Relaxed structures from a DFT study of an O vacancy near the interface of amorphous SiO2 on amorphous InGaZnO4 (model 2)

They can include metastable forms and reference structures, such as a clean host or a free molecule. Learned potentials proposed many of the starting structures, and made any amorphous part.

A periodic cell (Ga20In20O149Si35Zn20), relaxed in r2SCAN:
244
Lattice="11 0 0 0 11 0 0 0 26.7144" pbc="T T T"
O 6.988 1.467 0.142
In 8.431 5.811 0.127
O 3.513 9.038 0.145
In 10.968 9.016 0.053
Zn 9.03 1.157 0.234
O 7.243 3.968 0.534
Zn 10.761 3.499 0.615
O 6.705 6.913 0.737
Zn 5.888 0.183 0.941
O 6.768 9.484 0.893
O 9.73 10.53 0.992
Ga 2.53 10.511 1.086
Zn 2.626 7.551 1.225
O 9.68 7.769 1.268
O 3.912 6.216 1.667
O 4.216 0.072 1.756
O 9.552 2.408 1.796
Zn 2.397 2.522 1.785
O 1.418 9.173 1.794
O 1.049 4.039 2.029
O 1.621 0.832 2.166
O 9.027 5.316 2.161
In 8.456 9.219 2.253
Zn 10.567 0.722 2.447
Zn 10.622 6.595 2.449
In 7.88 3.431 2.567
In 5.685 6.636 2.554
O 1.439 6.849 2.938
O 3.544 3.318 3.067
In 2.754 5.226 3.145
O 6.622 1.984 3.36
Ga 4.557 10.275 3.413
O 7.413 7.612 3.494
O 8.948 10.796 3.541
Ga 1.611 8.605 3.622
O 6.665 5.029 3.689
O 3.517 8.784 3.71
O 6.362 10.202 3.714
In 0.006 3.63 3.8
Ga 8.423 5.949 3.919
Zn 4.856 2.361 4.037
Zn 1.921 0.84 4.268
O 0.165 1.655 4.275
Ga 7.398 0.658 4.408
O 4.331 6.271 4.379
O 3.869 0.618 4.481
O 9.045 4.028 4.47
O 10.018 6.71 4.47
O 0.915 10.025 4.619
Zn 10.125 0.07 5.141
O 1.577 4.615 5.098
Zn 6.872 8.747 5.058
Ga 5.539 5.177 5.261
Ga 3.679 7.735 5.446
O 1.77 7.784 5.532
O 8.659 1.291 5.681
O 4.748 3.575 5.774
O 5.089 8.925 5.961
In 0.276 6.285 6.127
O 8.303 9.514 6.093
O 6.192 0.912 6.2
Ga 2.787 3.594 6.165
O 6.605 6.359 6.234
O 2.433 1.768 6.322
In 4.307 0.031 6.493
In 9.206 3.154 6.452
Ga 1.096 9.45 6.464
O 0.01 10.949 6.946
O 3.945 6.641 6.993
O 9.544 5.213 7.089
O 2.724 9.832 7.244
Zn 7.844 0.349 7.273
Zn 6.055 2.571 7.276
Ga 7.86 5.835 7.428
Ga 0.961 1.42 7.454
O 10.989 2.981 7.515
Zn 5.547 7.661 7.495
O 10.879 8.301 7.459
Ga 9.075 8.845 7.582
O 2.799 4.103 7.928
O 7.972 2.402 8.056
O 1.069 6.087 8.219
Ga 2.975 5.958 8.375
O 8.242 7.401 8.393
O 4.47 0.611 8.566
Zn 0.207 4.424 8.819
O 8.371 10.139 8.768
Zn 3.352 2.486 8.885
O 5.397 3.07 8.995
O 5.441 8.711 9.03
O 1.714 1.364 9.137
O 7.249 5.168 9.071
Ga 0.672 7.818 9.24
In 3.569 9.707 9.171
O 2.592 7.746 9.555
Ga 8.577 2.738 9.779
O 4.208 5.778 9.792
Ga 5.663 4.64 9.92
Ga 8.766 6.14 9.889
O 0.514 9.582 10.028
Zn 9.837 10.567 10.008
O 9.939 1.516 10.08
O 9.516 4.372 10.2
O 10.352 7.078 10.275
In 7.033 8.928 10.311
In 5.27 1.316 10.449
Ga 0.668 1.964 10.506
O 1.045 3.802 10.782
O 3.707 2.643 10.858
O 7.357 2.149 11.075
Ga 3.715 7.089 11.128
O 3.516 10.603 11.057
O 7.889 7.104 11.196
O 6.111 10.603 11.332
O 8.747 9.732 11.513
Ga 2.74 3.917 11.647
O 5.923 4.736 11.748
In 1.583 10.123 11.731
O 5.321 7.863 11.864
Zn 10.584 4.65 11.958
O 0.86 1.095 12.096
O 2.994 5.686 12.22
In 9.677 7.947 12.268
O 2.726 8.277 12.286
In 7.67 0.403 12.419
Zn 6.934 3.38 12.665
In 6.695 6.405 12.788
In 4.42 9.647 12.758
O 10.796 6.29 12.873
Zn 1.477 7.056 13.167
O 0.315 9.065 13.301
O 2.563 3.429 13.415
O 6.208 1.817 13.477
O 8.086 4.727 13.541
O 10.345 3.451 13.626
O 8.179 7.577 13.842
O 2.434 10.524 13.791
O 8.992 0.728 13.865
In 0.958 2.081 13.898
O 5.596 10.466 14.219
In 3.462 5.078 14.258
O 5.281 6.219 14.415
Si 1.144 9.865 14.482
Si 9.179 4.094 14.591
Si 5.626 0.988 14.757
O 0.172 0.072 15.013
O 2.176 6.508 15.081
O 4.173 1.557 15.22
Si 9.53 10.987 15.161
Si 8.176 8.108 15.37
O 8.98 9.495 15.351
O 8.304 3.032 15.452
O 4.035 8.24 15.619
O 1.655 2.478 15.736
Si 5.306 7.239 15.712
O 9.86 5.018 15.76
O 6.609 8.151 15.803
O 1.451 8.926 15.753
O 6.603 1.153 16.056
Si 3.181 2.421 16.137
Si 2.529 7.771 16.053
O 3.891 3.995 16.156
O 9.193 0.789 16.514
Si 7.987 1.86 16.512
O 8.867 7.235 16.522
O 5.107 6.229 16.964
Si 9.405 5.833 17.09
Si 4.659 4.752 17.433
O 2.552 7.519 17.635
O 3.189 1.956 17.672
O 5.922 3.897 17.877
O 8.248 5.063 17.919
O 7.97 2.42 18.025
O 10.569 6.167 18.163
O 0.763 0.786 18.4
Si 7.404 3.836 18.536
O 3.632 4.841 18.65
Si 2.033 1.777 18.783
Si 2.578 7.923 19.202
O 9.877 9.778 19.246
O 1.407 3.19 19.257
O 2.997 9.46 19.462
Si 10.864 0.057 19.553
Si 10.859 6.55 19.72
O 1.13 7.539 19.784
O 2.901 1.087 19.968
O 3.648 7.047 20.018
O 7.376 3.877 20.146
Si 3.799 5.455 20.15
O 9.932 1.142 20.339
O 9.686 7.429 20.432
O 0.131 5.15 20.511
Si 2.564 10.612 20.528
Si 9.291 8.995 20.592
O 0.966 10.516 20.625
Si 1.264 3.991 20.659
O 5.263 5.244 20.722
O 7.697 9.062 20.946
O 2.66 4.738 21.034
Si 6.486 4.445 21.381
Si 9.396 0.597 21.78
O 0.991 2.864 21.785
O 9.822 9.985 21.823
O 7.773 0.551 21.872
O 3.192 10.496 21.982
O 5.845 3.235 22.237
Si 7.239 10.027 22.203
O 7.315 5.46 22.291
O 5.647 9.892 22.303
O 10.04 1.518 22.935
Si 4.401 10.615 23.023
Si 0.463 2.264 23.181
O 4.878 1.104 23.41
O 9.601 4.983 23.418
O 8.793 7.407 23.362
Si 8.246 5.881 23.544
Si 5.298 2.64 23.617
O 7.841 9.748 23.69
O 1.387 1.218 24.025
O 3.943 3.373 24.184
O 0.465 3.479 24.23
O 0.922 6.006 24.27
Si 8.859 8.676 24.37
O 3.885 9.912 24.372
Si 10.766 4.89 24.508
O 6.457 2.852 24.744
O 3.199 7.35 24.791
O 10.303 9.168 24.823
O 7.568 5.657 24.963
Si 2.037 6.378 25.381
O 5.566 8.307 25.439
Si 3.986 8.653 25.368
Si 1.213 1.268 25.653
Si 3.454 3.53 25.718
O 8.146 8.217 25.781
O 2.734 4.963 25.908
O 10.24 4.902 26.065
O 10.791 1.828 26.195
O 2.387 2.358 26.255
O 1.53 10.804 26.251
Si 6.371 2.933 26.367
Si 6.722 8.253 26.533
O 1.279 7.158 26.576
O 4.761 3.198 26.669

A periodic cell (Ga20In20O149Si35Zn20), relaxed in r2SCAN:
244
Lattice="11 0 0 0 11 0 0 0 26.7144" pbc="T T T"
O 6.985 1.467 0.148
In 8.4 5.804 0.106
In 10.977 9.041 0.07
Zn 9.025 1.173 0.237
O 3.516 9.061 0.152
O 7.236 3.969 0.536
Zn 10.737 3.523 0.635
O 6.693 6.921 0.743
O 6.784 9.496 0.903
Zn 5.901 0.194 0.987
O 9.736 10.555 0.999
Ga 2.537 10.532 1.102
Zn 2.635 7.576 1.235
O 9.7 7.811 1.292
O 3.921 6.241 1.676
O 4.223 0.074 1.782
O 9.535 2.418 1.793
Zn 2.365 2.55 1.772
O 1.431 9.189 1.81
O 1.016 4.07 2.057
O 9.026 5.343 2.126
O 1.629 0.851 2.169
In 8.467 9.24 2.267
Zn 10.644 6.593 2.416
Zn 10.563 0.735 2.452
In 7.882 3.445 2.577
In 5.688 6.651 2.572
O 1.448 6.862 2.943
O 3.536 3.344 3.02
In 2.771 5.252 3.162
O 6.61 1.996 3.352
Ga 4.553 10.29 3.447
O 7.42 7.631 3.479
Ga 1.617 8.614 3.638
O 8.934 10.805 3.555
O 6.686 5.049 3.68
O 3.518 8.796 3.732
O 6.356 10.213 3.732
In 0.019 3.625 3.841
Ga 8.436 5.973 3.887
Zn 4.839 2.393 4.025
O 0.155 1.646 4.239
Zn 1.919 0.85 4.291
Ga 7.369 0.678 4.441
O 9.082 4.068 4.427
O 4.354 6.294 4.389
O 10.026 6.734 4.44
O 3.869 0.641 4.502
O 0.909 10.032 4.623
O 1.546 4.653 5.078
Zn 6.871 8.732 5.072
Zn 10.109 0.098 5.152
Ga 5.587 5.2 5.293
O 1.774 7.793 5.543
Ga 3.693 7.754 5.476
O 8.654 1.312 5.668
O 4.642 3.639 5.667
O 5.086 8.969 5.975
Ga 2.764 3.629 6.134
In 0.245 6.355 6.125
O 8.274 9.532 6.123
O 6.197 0.989 6.204
O 6.629 6.502 6.157
O 2.35 1.821 6.265
In 4.349 0.06 6.51
In 8.943 3.231 6.456
Ga 1.084 9.485 6.474
O 0.001 10.97 6.942
O 3.976 6.667 7.015
O 9.603 5.314 7.136
Zn 6.25 2.811 7.17
O 2.728 9.846 7.221
Zn 7.853 0.333 7.297
Ga 7.739 5.606 7.348
Ga 0.881 1.498 7.41
O 10.833 2.997 7.403
O 10.848 8.311 7.437
Zn 5.619 7.68 7.497
Ga 9.006 8.751 7.584
O 2.788 4.125 7.89
O 7.997 2.173 8.186
O 1.073 6.105 8.195
O 8.132 7.299 8.306
Ga 2.97 5.962 8.365
O 4.426 0.596 8.569
Zn 10.99 4.506 8.627
Zn 3.353 2.507 8.842
O 8.359 10.043 8.799
O 5.398 3.073 8.895
O 5.422 8.713 9.035
O 1.677 1.457 9.076
O 7.208 5.129 9.113
Ga 0.653 7.811 9.22
In 3.55 9.694 9.157
O 2.573 7.745 9.548
Ga 8.606 2.692 9.829
O 4.179 5.762 9.8
Ga 8.701 6.153 9.813
Ga 5.614 4.593 9.933
O 0.491 9.569 10.019
Zn 9.808 10.55 10.017
O 9.52 4.368 10.148
O 9.959 1.485 10.173
O 10.292 7.089 10.214
In 5.338 1.353 10.347
In 7.004 8.935 10.324
Ga 0.689 1.982 10.513
O 3.79 2.702 10.807
O 1.065 3.787 10.856
O 3.478 10.578 11.039
O 7.345 2.162 11.11
Ga 3.703 7.079 11.129
O 7.871 7.106 11.172
O 6.084 10.637 11.299
O 8.71 9.734 11.541
Ga 2.764 3.894 11.658
In 1.563 10.099 11.721
O 5.888 4.734 11.763
Zn 10.598 4.662 11.907
O 5.31 7.876 11.859
O 0.931 1.094 12.092
O 2.99 5.673 12.231
In 9.656 7.943 12.237
O 2.712 8.256 12.28
In 7.614 0.392 12.459
Zn 6.918 3.392 12.683
In 4.392 9.662 12.744
O 10.785 6.299 12.829
In 6.689 6.408 12.769
Zn 1.474 7.031 13.162
O 0.305 9.064 13.284
O 2.641 3.387 13.427
O 6.198 1.842 13.509
O 8.088 4.733 13.532
O 10.357 3.466 13.612
O 8.996 0.731 13.849
O 8.17 7.576 13.828
O 2.452 10.486 13.79
In 0.969 2.097 13.88
O 5.626 10.474 14.177
In 3.486 5.069 14.252
O 5.291 6.22 14.408
Si 1.145 9.85 14.469
Si 9.185 4.097 14.576
Si 5.628 0.984 14.768
O 0.182 0.067 14.992
O 2.184 6.489 15.074
Si 9.539 10.988 15.143
O 4.169 1.514 15.25
O 8.976 9.499 15.333
O 8.31 3.03 15.436
Si 8.175 8.11 15.354
O 4.034 8.234 15.611
O 1.652 2.472 15.728
Si 5.309 7.237 15.705
O 1.438 8.902 15.738
O 9.86 5.019 15.752
O 6.609 8.152 15.799
Si 2.527 7.759 16.042
O 6.616 1.139 16.061
Si 3.176 2.41 16.136
O 3.898 3.98 16.149
O 9.21 0.792 16.498
Si 8.001 1.859 16.499
O 8.872 7.239 16.506
O 5.107 6.22 16.953
Si 9.402 5.837 17.079
Si 4.661 4.744 17.425
O 2.552 7.516 17.625
O 3.175 1.964 17.677
O 5.923 3.887 17.872
O 8.238 5.071 17.906
O 7.986 2.426 18.012
O 10.558 6.169 18.163
O 0.753 0.791 18.406
Si 7.408 3.835 18.525
O 3.635 4.837 18.643
Si 2.022 1.781 18.787
Si 2.576 7.924 19.191
O 1.397 3.193 19.264
O 9.866 9.785 19.257
O 2.995 9.461 19.454
Si 10.858 0.06 19.561
Si 10.855 6.555 19.717
O 1.127 7.543 19.773
O 2.893 1.089 19.97
O 3.646 7.048 20.008
O 7.376 3.874 20.136
Si 3.8 5.456 20.141
O 9.934 1.146 20.354
O 9.687 7.435 20.438
O 0.131 5.159 20.514
Si 2.561 10.61 20.524
Si 9.29 8.999 20.605
O 0.964 10.51 20.625
Si 1.263 3.999 20.663
O 5.265 5.248 20.713
O 2.663 4.742 21.03
O 7.698 9.063 20.966
Si 6.49 4.451 21.371
Si 9.4 0.601 21.796
O 0.991 2.877 21.795
O 9.825 9.988 21.837
O 7.776 0.554 21.894
O 3.194 10.492 21.977
O 5.849 3.252 22.243
Si 7.242 10.03 22.222
O 7.331 5.47 22.269
O 5.65 9.897 22.32
O 10.043 1.526 22.948
Si 4.397 10.623 23.023
Si 0.465 2.277 23.191
O 4.866 1.118 23.399
O 9.606 4.99 23.421
O 8.8 7.41 23.371
Si 8.248 5.885 23.534
Si 5.296 2.649 23.617
O 7.842 9.747 23.711
O 1.387 1.232 24.039
O 3.943 3.384 24.19
O 0.47 3.493 24.241
O 0.924 6.02 24.286
Si 8.862 8.675 24.385
O 3.878 9.926 24.375
Si 10.768 4.903 24.515
O 6.453 2.847 24.749
O 3.203 7.364 24.808
O 10.302 9.174 24.842
O 7.549 5.65 24.942
Si 2.041 6.392 25.397
O 5.571 8.334 25.45
Si 3.988 8.673 25.377
Si 1.208 1.284 25.666
Si 3.455 3.542 25.724
O 8.148 8.198 25.793
O 2.738 4.976 25.921
O 10.23 4.918 26.069
O 10.789 1.849 26.207
O 2.381 2.377 26.267
O 1.529 10.821 26.266
Si 6.366 2.929 26.371
Si 6.725 8.265 26.546
O 1.283 7.169 26.594
O 4.759 3.201 26.673

A periodic cell (Ga20In20O149Si35Zn20, charge +2), relaxed in r2SCAN:
244
Lattice="11 0 0 0 11 0 0 0 26.7144" pbc="T T T"
In 8.416 5.81 0.096
In 10.967 9.032 0.053
Zn 9.037 1.184 0.232
O 7.002 1.492 0.19
O 3.521 9.053 0.161
Zn 10.782 3.53 0.58
O 7.241 3.982 0.552
O 6.712 6.911 0.763
Zn 5.866 0.166 0.865
O 6.755 9.478 0.895
O 9.724 10.562 1.003
Ga 2.534 10.522 1.088
Zn 2.632 7.562 1.209
O 9.684 7.818 1.31
O 4.222 0.102 1.749
Zn 2.427 2.529 1.745
O 3.907 6.22 1.676
O 1.423 9.188 1.805
O 9.61 2.467 1.868
O 1.066 4.068 2.014
O 1.633 0.852 2.194
O 9.029 5.336 2.171
In 8.442 9.252 2.242
Zn 10.594 0.712 2.435
Zn 10.626 6.623 2.441
In 7.87 3.449 2.557
In 5.682 6.632 2.555
O 1.433 6.861 2.952
O 3.505 3.314 3.108
In 2.727 5.229 3.13
O 6.631 2.032 3.413
Ga 4.567 10.295 3.394
O 7.4 7.614 3.513
O 8.95 10.812 3.544
Ga 1.622 8.62 3.616
In 10.947 3.58 3.685
O 6.67 5.036 3.711
O 3.53 8.803 3.721
O 6.37 10.224 3.713
Ga 8.424 5.964 3.912
Zn 4.845 2.365 4.043
Zn 1.932 0.863 4.277
O 0.167 1.667 4.316
Ga 7.412 0.675 4.402
O 4.324 6.28 4.362
O 3.886 0.617 4.491
O 9.059 4.025 4.476
O 10.017 6.704 4.483
O 0.927 10.031 4.621
Zn 10.132 0.059 5.136
O 1.529 4.611 5.082
Zn 6.885 8.778 5.05
Ga 5.498 5.18 5.256
Ga 3.683 7.746 5.435
O 1.774 7.784 5.534
O 8.668 1.296 5.688
O 4.728 3.585 5.77
O 5.115 8.907 5.963
In 0.279 6.284 6.116
O 8.329 9.517 6.075
O 6.204 0.905 6.203
Ga 2.75 3.609 6.153
O 2.436 1.783 6.304
O 6.602 6.271 6.26
In 9.278 3.135 6.431
In 4.326 0.01 6.488
Ga 1.105 9.455 6.459
O 0.022 10.957 6.939
O 9.523 5.197 7.04
O 3.949 6.626 6.96
O 2.74 9.831 7.233
Zn 7.871 0.356 7.269
Zn 6.026 2.479 7.337
Ga 0.976 1.423 7.449
Ga 7.889 5.861 7.445
O 10.879 8.308 7.439
O 0.031 3.004 7.509
Zn 5.542 7.633 7.497
Ga 9.083 8.868 7.585
O 2.797 4.128 7.909
O 7.975 2.476 8.014
O 1.049 6.082 8.172
Ga 2.965 5.988 8.359
O 8.248 7.421 8.381
O 4.491 0.628 8.547
O 8.373 10.164 8.749
Zn 3.344 2.519 8.882
Zn 0.236 4.422 8.854
O 5.38 3.097 8.989
O 5.446 8.715 9.005
O 1.729 1.374 9.125
O 7.257 5.181 9.058
Ga 0.659 7.836 9.226
In 3.579 9.713 9.169
O 2.574 7.743 9.502
Ga 8.566 2.744 9.766
O 4.22 5.81 9.76
Ga 5.667 4.664 9.911
Ga 8.767 6.139 9.905
O 9.944 1.531 10.017
O 0.492 9.596 10.008
Zn 9.804 10.582 10.039
O 9.517 4.374 10.181
O 10.347 7.081 10.248
In 6.997 8.915 10.34
In 5.252 1.333 10.468
Ga 0.667 1.961 10.493
O 3.698 2.658 10.845
O 1.043 3.806 10.754
O 7.341 2.143 11.043
O 3.501 10.605 11.039
Ga 3.722 7.079 11.128
O 7.88 7.101 11.19
O 6.084 10.613 11.297
O 8.709 9.727 11.505
Ga 2.728 3.918 11.653
O 5.938 4.746 11.721
In 1.566 10.126 11.714
O 5.325 7.882 11.843
Zn 10.576 4.641 11.967
O 0.852 1.101 12.08
O 3.009 5.679 12.209
O 2.715 8.269 12.24
In 9.664 7.953 12.277
In 7.591 0.373 12.467
Zn 6.951 3.387 12.649
O 10.8 6.299 12.834
In 6.693 6.403 12.799
In 4.378 9.639 12.777
Zn 1.478 7.056 13.172
O 0.312 9.066 13.268
O 6.16 1.854 13.445
O 2.531 3.431 13.405
O 8.098 4.741 13.499
O 10.339 3.464 13.612
O 8.994 0.741 13.817
O 8.174 7.58 13.828
O 2.436 10.501 13.762
In 0.93 2.08 13.901
O 5.637 10.498 14.148
In 3.44 5.062 14.28
O 5.259 6.217 14.388
Si 1.134 9.862 14.463
Si 9.172 4.113 14.581
Si 5.61 1.013 14.74
O 0.164 0.08 14.966
Si 9.517 0.003 15.128
O 2.163 6.516 15.063
O 4.147 1.533 15.213
O 8.956 9.514 15.304
O 8.283 3.047 15.415
Si 8.165 8.119 15.36
O 4.02 8.247 15.572
O 1.643 2.472 15.726
O 9.843 5.042 15.743
Si 5.287 7.238 15.69
O 1.432 8.925 15.729
O 6.591 8.15 15.769
O 6.6 1.171 16.021
Si 2.52 7.78 16.044
Si 3.164 2.404 16.145
O 3.879 3.978 16.147
O 9.19 0.815 16.472
Si 7.981 1.882 16.491
O 8.865 7.259 16.509
O 5.072 6.226 16.932
Si 9.392 5.852 17.085
Si 4.642 4.75 17.428
O 2.557 7.545 17.621
O 3.169 1.946 17.677
O 5.912 3.903 17.863
O 8.224 5.082 17.895
O 7.969 2.44 18
O 10.552 6.178 18.16
O 0.747 0.788 18.416
Si 7.395 3.849 18.524
O 3.616 4.843 18.641
Si 2.018 1.775 18.8
Si 2.574 7.934 19.199
O 1.396 3.191 19.267
O 9.86 9.788 19.267
O 2.99 9.468 19.472
Si 10.852 0.061 19.575
Si 10.849 6.558 19.719
O 1.124 7.542 19.768
O 2.89 1.091 19.985
O 3.647 7.051 20.003
O 7.37 3.885 20.134
Si 3.787 5.46 20.143
O 9.925 1.146 20.369
O 9.681 7.434 20.442
O 0.119 5.158 20.51
Si 2.552 10.614 20.543
Si 9.282 8.998 20.61
O 0.955 10.517 20.644
Si 1.254 4.004 20.661
O 5.25 5.237 20.713
O 2.65 4.75 21.033
O 7.689 9.06 20.972
Si 6.481 4.454 21.369
Si 9.392 0.596 21.807
O 0.981 2.89 21.806
O 7.769 0.552 21.917
O 9.811 9.981 21.852
O 3.175 10.5 22.004
Si 7.229 10.026 22.222
O 5.858 3.251 22.253
O 7.311 5.478 22.274
O 5.637 9.9 22.32
O 10.043 1.514 22.966
Si 4.392 10.628 23.029
Si 0.458 2.277 23.191
O 4.865 1.119 23.423
O 9.583 4.967 23.424
O 8.811 7.396 23.387
Si 8.234 5.878 23.533
Si 5.299 2.649 23.619
O 7.813 9.727 23.721
O 1.392 1.239 24.047
O 3.949 3.39 24.203
O 0.456 3.481 24.264
O 0.907 6.018 24.278
Si 8.853 8.672 24.378
O 3.895 9.936 24.399
Si 10.755 4.898 24.502
O 6.45 2.844 24.767
O 3.179 7.369 24.809
O 10.285 9.192 24.846
O 7.54 5.646 24.951
Si 2.021 6.39 25.386
Si 3.982 8.665 25.372
O 5.556 8.287 25.456
Si 1.212 1.286 25.664
Si 3.456 3.552 25.726
O 8.153 8.188 25.804
O 2.721 4.978 25.928
O 10.23 4.929 26.07
O 10.792 1.842 26.234
O 2.385 2.377 26.29
O 1.519 10.823 26.275
Si 6.364 2.945 26.378
Si 6.72 8.239 26.535
O 1.264 7.166 26.594
O 4.756 3.215 26.697

A periodic cell (Ga20In20O149Si35Zn20, charge +1, net moment 1 μB), relaxed in r2SCAN:
244
Lattice="11 0 0 0 11 0 0 0 26.7144" pbc="T T T"
O 7.021 1.48 0.147
O 3.543 9.032 0.142
In 10.972 9.002 0.057
Zn 9.06 1.169 0.232
In 8.457 5.845 0.16
O 7.309 3.964 0.471
Zn 10.784 3.531 0.587
O 6.693 6.927 0.72
Zn 5.9 0.197 0.918
O 6.761 9.489 0.887
O 9.742 10.531 0.977
Ga 2.558 10.495 1.073
Zn 2.613 7.546 1.2
O 9.674 7.788 1.308
O 3.857 6.215 1.692
O 4.235 0.074 1.756
Zn 2.404 2.515 1.76
O 1.47 9.15 1.807
O 9.617 2.447 1.853
O 1.065 4.033 2.024
O 1.632 0.817 2.158
O 9.009 5.33 2.222
In 8.437 9.242 2.245
Zn 10.591 0.689 2.434
In 7.866 3.447 2.501
In 5.659 6.647 2.509
Zn 10.521 6.629 2.583
O 1.373 6.831 3.013
O 3.502 3.297 3.104
In 2.704 5.215 3.155
O 6.638 1.999 3.359
O 6.543 4.92 3.417
Ga 4.596 10.254 3.399
O 7.357 7.581 3.53
O 8.968 10.853 3.489
Ga 1.685 8.568 3.631
In 10.933 3.537 3.699
O 3.594 8.741 3.73
O 6.405 10.244 3.675
Zn 4.846 2.301 3.967
Ga 8.305 5.88 4.096
Zn 1.933 0.782 4.215
O 0.205 1.615 4.316
Ga 7.447 0.701 4.402
O 4.353 6.223 4.4
O 3.872 0.578 4.47
O 9.058 4.008 4.496
O 9.93 6.717 4.553
O 0.945 9.963 4.612
Zn 6.954 8.835 5.014
O 1.548 4.58 5.093
Ga 5.567 5.007 5.064
Zn 10.096 0.028 5.153
Ga 3.807 7.71 5.478
O 1.885 7.746 5.603
O 8.689 1.374 5.681
O 4.734 3.516 5.756
O 7.121 5.668 5.774
O 8.44 9.69 5.921
O 5.192 8.963 5.96
Ga 2.793 3.584 6.13
In 0.287 6.287 6.095
O 6.213 0.925 6.205
O 2.527 1.758 6.381
Ga 1.121 9.407 6.447
In 4.312 0.072 6.498
In 9.282 3.209 6.487
O 0.041 10.91 6.933
O 4.261 6.691 7.042
O 9.639 5.237 7.201
O 2.736 9.86 7.245
Zn 7.896 0.442 7.276
Zn 6.048 2.546 7.29
Ga 1.009 1.357 7.427
Ga 7.949 5.899 7.362
O 10.811 8.28 7.398
O 0.082 2.946 7.479
Ga 9.023 8.912 7.457
Zn 5.733 7.917 7.578
O 7.706 7.649 7.792
O 2.795 4.167 7.912
O 7.992 2.471 8.059
O 1.192 6.159 8.124
Ga 3.106 6.12 8.337
O 4.479 0.664 8.581
Zn 0.784 4.315 8.635
O 8.354 10.149 8.701
Zn 3.385 2.494 8.844
O 5.413 3.133 8.967
O 7.27 5.288 8.985
O 1.733 1.347 9.13
Ga 0.61 7.767 9.179
O 5.314 8.789 9.183
In 3.477 9.793 9.205
O 2.564 7.771 9.545
Ga 8.539 2.627 9.83
O 4.241 5.831 9.802
Ga 5.691 4.691 9.881
O 9.939 1.448 10.007
Ga 8.715 5.881 10.046
O 10.112 7.066 9.987
Zn 9.761 10.51 10.001
O 0.408 9.468 10.098
In 6.902 8.897 10.448
In 5.231 1.326 10.495
Ga 0.642 1.945 10.47
O 9.234 4.2 10.585
O 1.018 3.81 10.67
O 3.7 2.702 10.814
O 7.288 2.02 11.08
Ga 3.725 7.125 11.138
O 3.435 10.668 11.089
O 7.841 7.059 11.179
O 5.998 10.595 11.422
O 8.645 9.714 11.516
Ga 2.7 3.948 11.605
O 6.009 4.729 11.688
In 1.52 10.122 11.742
O 5.327 7.875 11.931
Zn 10.551 4.55 12.022
O 0.807 1.107 12.079
O 2.998 5.699 12.203
In 9.643 7.95 12.184
O 2.724 8.306 12.282
In 7.545 0.342 12.541
Zn 6.993 3.364 12.623
O 10.84 6.323 12.623
In 6.693 6.371 12.828
In 4.361 9.685 12.805
Zn 1.473 7.069 13.155
O 0.284 9.05 13.303
O 2.483 3.441 13.359
O 6.176 1.887 13.521
O 8.078 4.705 13.584
O 10.348 3.443 13.683
O 8.219 7.537 13.819
O 2.379 10.546 13.801
O 8.958 0.733 13.876
In 0.95 2.043 13.909
O 5.608 10.523 14.219
In 3.408 5.047 14.258
O 5.242 6.165 14.404
Si 1.098 9.859 14.492
Si 9.169 4.082 14.639
Si 5.6 1.042 14.792
O 0.13 0.069 15.02
O 2.129 6.505 15.052
O 4.127 1.566 15.231
Si 9.486 10.983 15.175
Si 8.165 8.086 15.343
O 8.942 9.487 15.318
O 8.321 3.02 15.511
O 4.005 8.218 15.566
O 1.637 2.513 15.731
Si 5.277 7.214 15.679
O 6.58 8.127 15.711
O 9.855 5.047 15.766
O 1.424 8.918 15.751
Si 2.503 7.76 16.037
O 6.563 1.191 16.098
Si 3.152 2.437 16.165
O 3.868 4.005 16.165
O 9.142 0.752 16.543
O 8.826 7.241 16.529
Si 7.965 1.854 16.564
O 5.093 6.238 16.955
Si 9.39 5.849 17.104
Si 4.653 4.762 17.44
O 2.548 7.51 17.614
O 3.162 1.97 17.692
O 5.921 3.906 17.869
O 8.244 5.059 17.923
O 7.957 2.416 18.073
O 10.553 6.194 18.169
O 0.742 0.811 18.414
Si 7.394 3.845 18.554
O 3.637 4.85 18.663
Si 2.011 1.794 18.811
Si 2.57 7.937 19.181
O 1.397 3.211 19.281
O 9.853 9.802 19.257
O 2.982 9.479 19.421
Si 10.849 0.071 19.567
Si 10.851 6.573 19.726
O 1.124 7.559 19.768
O 2.883 1.097 19.988
O 3.643 7.072 20.002
O 7.362 3.911 20.16
Si 3.795 5.482 20.159
O 9.933 1.161 20.366
O 9.682 7.45 20.443
O 0.124 5.176 20.52
Si 2.554 10.608 20.516
Si 9.283 9.013 20.606
O 0.957 10.509 20.621
Si 1.258 4.021 20.678
O 5.256 5.287 20.741
O 2.654 4.771 21.045
O 7.692 9.076 20.967
Si 6.471 4.472 21.396
Si 9.395 0.611 21.803
O 0.987 2.901 21.813
O 9.82 9.998 21.839
O 7.772 0.567 21.899
O 3.191 10.459 21.964
O 5.82 3.249 22.225
Si 7.24 10.04 22.225
O 7.301 5.468 22.326
O 5.652 9.894 22.329
O 10.047 1.523 22.962
Si 4.386 10.613 23.014
Si 0.464 2.281 23.2
O 4.838 1.114 23.386
O 9.601 4.995 23.427
O 8.797 7.419 23.371
Si 5.283 2.639 23.599
Si 8.247 5.896 23.563
O 7.85 9.763 23.712
O 1.401 1.239 24.041
O 3.945 3.384 24.192
O 0.453 3.482 24.267
O 0.939 6.006 24.257
Si 8.874 8.688 24.374
O 3.868 9.924 24.372
Si 10.769 4.908 24.511
O 6.459 2.826 24.717
O 3.219 7.346 24.791
O 10.321 9.172 24.829
O 7.587 5.684 24.992
Si 2.048 6.381 25.369
O 5.585 8.33 25.409
Si 3.999 8.659 25.353
Si 1.234 1.274 25.665
Si 3.475 3.544 25.727
O 8.17 8.235 25.798
O 2.74 4.971 25.921
O 10.257 4.942 26.076
O 10.817 1.835 26.229
O 2.413 2.364 26.28
Si 6.401 2.938 26.334
O 1.545 10.806 26.258
Si 6.729 8.265 26.514
O 1.279 7.17 26.557
O 4.796 3.217 26.667
